Relaxed surfaces of HfTa2N (P4/nmm)

Miller indices refer to the conventional cell with roughly a = 3.3 Å, c = 11.3 Å. A slab's termination, or an adsorbate's site, needn't be the most stable one. Unless it was free, the lattice is the bulk crystal's, which may come from another functional.

A (110) slab (8 Hf, 8 N and 16 Ta atoms), relaxed in RPBE:
32
Lattice="4.6966 0 0 0 11.3014 0 0 0 22.045" pbc="T T F"
N 0 1.086 7.514
Ta 2.348 4.858 7.518
Ta 0 6.444 7.518
N 2.348 10.215 7.514
Ta 0 3.187 7.568
Ta 2.348 8.115 7.568
Hf 2.348 1.094 7.705
Hf 0 10.207 7.705
N 2.348 1.016 9.847
Ta 2.348 3.281 9.768
Ta 0 8.02 9.768
N 0 10.285 9.847
Hf 0 1.249 9.943
Ta 0 4.826 9.852
Ta 2.348 6.475 9.852
Hf 2.348 10.053 9.943
Hf 2.348 1.249 12.102
Hf 0 10.053 12.102
N 0 1.016 12.198
Ta 2.348 4.826 12.193
Ta 0 6.475 12.193
N 2.348 10.285 12.198
Ta 0 3.281 12.277
Ta 2.348 8.02 12.277
Hf 0 1.094 14.34
Hf 2.348 10.207 14.34
N 2.348 1.086 14.531
Ta 2.348 3.187 14.476
Ta 0 4.858 14.527
Ta 2.348 6.444 14.527
Ta 0 8.115 14.476
N 0 10.215 14.531

A (110) slab with N added as an adsorbate (16 Hf, 17 N and 32 Ta atoms), relaxed in RPBE with the first 32 atoms held:
65
Lattice="9.3933 0 0 0 11.3014 0 0 0 22.045" pbc="T T F"
N 0 1.086 6.264
N 4.697 1.086 6.264
Ta 0 3.187 6.318
Ta 4.697 3.187 6.318
Ta 2.348 4.858 6.268
Ta 7.045 4.858 6.268
Ta 0 6.444 6.268
Ta 4.697 6.444 6.268
Ta 2.348 8.115 6.318
Ta 7.045 8.115 6.318
N 2.348 10.215 6.264
N 7.045 10.215 6.264
Hf 2.348 1.094 6.455
Hf 7.045 1.094 6.455
Hf 0 10.207 6.455
Hf 4.697 10.207 6.455
Ta 2.348 3.281 8.518
Ta 7.045 3.281 8.518
Ta 0 8.02 8.518
Ta 4.697 8.02 8.518
N 2.348 1.016 8.597
N 7.045 1.016 8.597
Ta 0 4.826 8.602
Ta 4.697 4.826 8.602
Ta 2.348 6.475 8.602
Ta 7.045 6.475 8.602
N 0 10.285 8.597
N 4.697 10.285 8.597
Hf 0 1.249 8.693
Hf 4.697 1.249 8.693
Hf 2.348 10.053 8.693
Hf 7.045 10.053 8.693
Hf 2.354 1.261 10.848
Hf 7.039 1.262 10.848
Hf 0 10.009 10.85
Hf 4.697 10.051 10.847
N 4.697 1.018 10.95
Ta 0 6.555 10.912
N 2.347 10.288 10.945
N 7.046 10.289 10.944
N 0 1.01 10.95
Ta 4.696 3.288 11.013
Ta 2.339 4.827 10.961
Ta 7.054 4.826 10.96
Ta 4.697 6.427 10.957
Ta 2.376 8.016 11.003
Ta 7.018 8.016 11.004
Ta 0 3.273 11.098
Hf 0 1.026 13.077
Hf 4.697 1.129 13.094
Hf 2.377 10.187 13.082
Hf 7.016 10.188 13.082
Ta 2.206 3.149 13.227
Ta 7.187 3.15 13.228
Ta 4.698 8.131 13.226
N 2.346 1.058 13.257
N 7.047 1.059 13.257
Ta 4.696 4.739 13.321
Ta 2.454 6.491 13.283
Ta 6.94 6.487 13.283
Ta -0.001 8.093 13.269
N 0 10.154 13.28
N 4.697 10.247 13.282
Ta 0.001 5.199 13.376
N 0 3.134 13.455

A (110) slab with N added as an adsorbate (16 Hf, 17 N and 32 Ta atoms), relaxed in RPBE with the first 32 atoms held:
65
Lattice="9.3933 0 0 0 11.3014 0 0 0 22.045" pbc="T T F"
N 0 1.086 6.264
N 4.697 1.086 6.264
Ta 0 3.187 6.318
Ta 4.697 3.187 6.318
Ta 2.348 4.858 6.268
Ta 7.045 4.858 6.268
Ta 0 6.444 6.268
Ta 4.697 6.444 6.268
Ta 2.348 8.115 6.318
Ta 7.045 8.115 6.318
N 2.348 10.215 6.264
N 7.045 10.215 6.264
Hf 2.348 1.094 6.455
Hf 7.045 1.094 6.455
Hf 0 10.207 6.455
Hf 4.697 10.207 6.455
Ta 2.348 3.281 8.518
Ta 7.045 3.281 8.518
Ta 0 8.02 8.518
Ta 4.697 8.02 8.518
N 2.348 1.016 8.597
N 7.045 1.016 8.597
Ta 0 4.826 8.602
Ta 4.697 4.826 8.602
Ta 2.348 6.475 8.602
Ta 7.045 6.475 8.602
N 0 10.285 8.597
N 4.697 10.285 8.597
Hf 0 1.249 8.693
Hf 4.697 1.249 8.693
Hf 2.348 10.053 8.693
Hf 7.045 10.053 8.693
Hf 2.381 1.255 10.847
Hf 7.012 1.255 10.847
Hf 0 10.142 10.833
N 4.697 1.005 10.938
Ta 0 3.249 10.902
Hf 4.697 10.013 10.862
N 2.37 10.3 10.942
N 7.023 10.3 10.942
N 0 1.064 10.968
Ta 2.363 4.799 10.967
Ta 7.03 4.799 10.967
Ta 0 6.375 10.952
Ta 4.697 6.532 10.983
Ta 4.697 3.281 11.065
Ta 2.278 8.027 11.054
Ta 7.115 8.027 11.054
Hf 4.697 1.066 13.09
Hf 0 1.198 13.134
Ta 0 8.306 13.109
Hf 2.358 10.232 13.09
Hf 7.035 10.232 13.09
N 2.375 1.08 13.246
N 7.018 1.08 13.246
Ta 2.483 3.161 13.28
Ta 6.91 3.161 13.28
Ta 2.231 6.401 13.276
Ta 7.163 6.401 13.276
Ta 4.697 8.031 13.304
N 4.697 10.166 13.268
N 0 10.345 13.319
Ta 0 4.335 13.378
Ta 4.697 4.998 13.36
N 0 6.338 13.614

A (110) slab (16 Hf, 16 N and 32 Ta atoms), relaxed in RPBE with the first 32 atoms held:
64
Lattice="9.3933 0 0 0 11.3014 0 0 0 22.045" pbc="T T F"
N 0 1.086 6.264
N 4.697 1.086 6.264
Ta 0 3.187 6.318
Ta 4.697 3.187 6.318
Ta 2.348 4.858 6.268
Ta 7.045 4.858 6.268
Ta 0 6.444 6.268
Ta 4.697 6.444 6.268
Ta 2.348 8.115 6.318
Ta 7.045 8.115 6.318
N 2.348 10.215 6.264
N 7.045 10.215 6.264
Hf 2.348 1.094 6.455
Hf 7.045 1.094 6.455
Hf 0 10.207 6.455
Hf 4.697 10.207 6.455
Ta 2.348 3.281 8.518
Ta 7.045 3.281 8.518
Ta 0 8.02 8.518
Ta 4.697 8.02 8.518
N 2.348 1.016 8.597
N 7.045 1.016 8.597
Ta 0 4.826 8.602
Ta 4.697 4.826 8.602
Ta 2.348 6.475 8.602
Ta 7.045 6.475 8.602
N 0 10.285 8.597
N 4.697 10.285 8.597
Hf 0 1.249 8.693
Hf 4.697 1.249 8.693
Hf 2.348 10.053 8.693
Hf 7.045 10.053 8.693
N 0 1.013 10.946
Hf 2.344 1.254 10.855
Hf 7.049 1.255 10.855
Ta 2.347 4.828 10.94
Ta 7.046 4.827 10.94
Ta 0 6.489 10.939
Ta 4.697 6.455 10.941
Hf 0 10.044 10.856
Hf 4.697 10.056 10.853
N 2.345 10.289 10.948
N 7.048 10.289 10.948
N 4.697 1.016 10.952
Ta 0 3.285 11.038
Ta 4.696 3.276 11.012
Ta 2.359 8.021 11.03
Ta 7.034 8.021 11.031
Hf 0 1.087 13.09
Hf 4.697 1.107 13.096
Hf 2.351 10.209 13.091
Hf 7.042 10.21 13.091
Ta 2.331 3.188 13.23
Ta 7.062 3.189 13.23
Ta -0.001 8.104 13.236
Ta 4.698 8.129 13.21
N 2.346 1.086 13.278
N 7.047 1.087 13.278
Ta 4.696 4.807 13.276
Ta 0.001 4.911 13.284
Ta 2.371 6.438 13.281
Ta 7.023 6.434 13.281
N 0 10.208 13.275
N 4.697 10.227 13.285
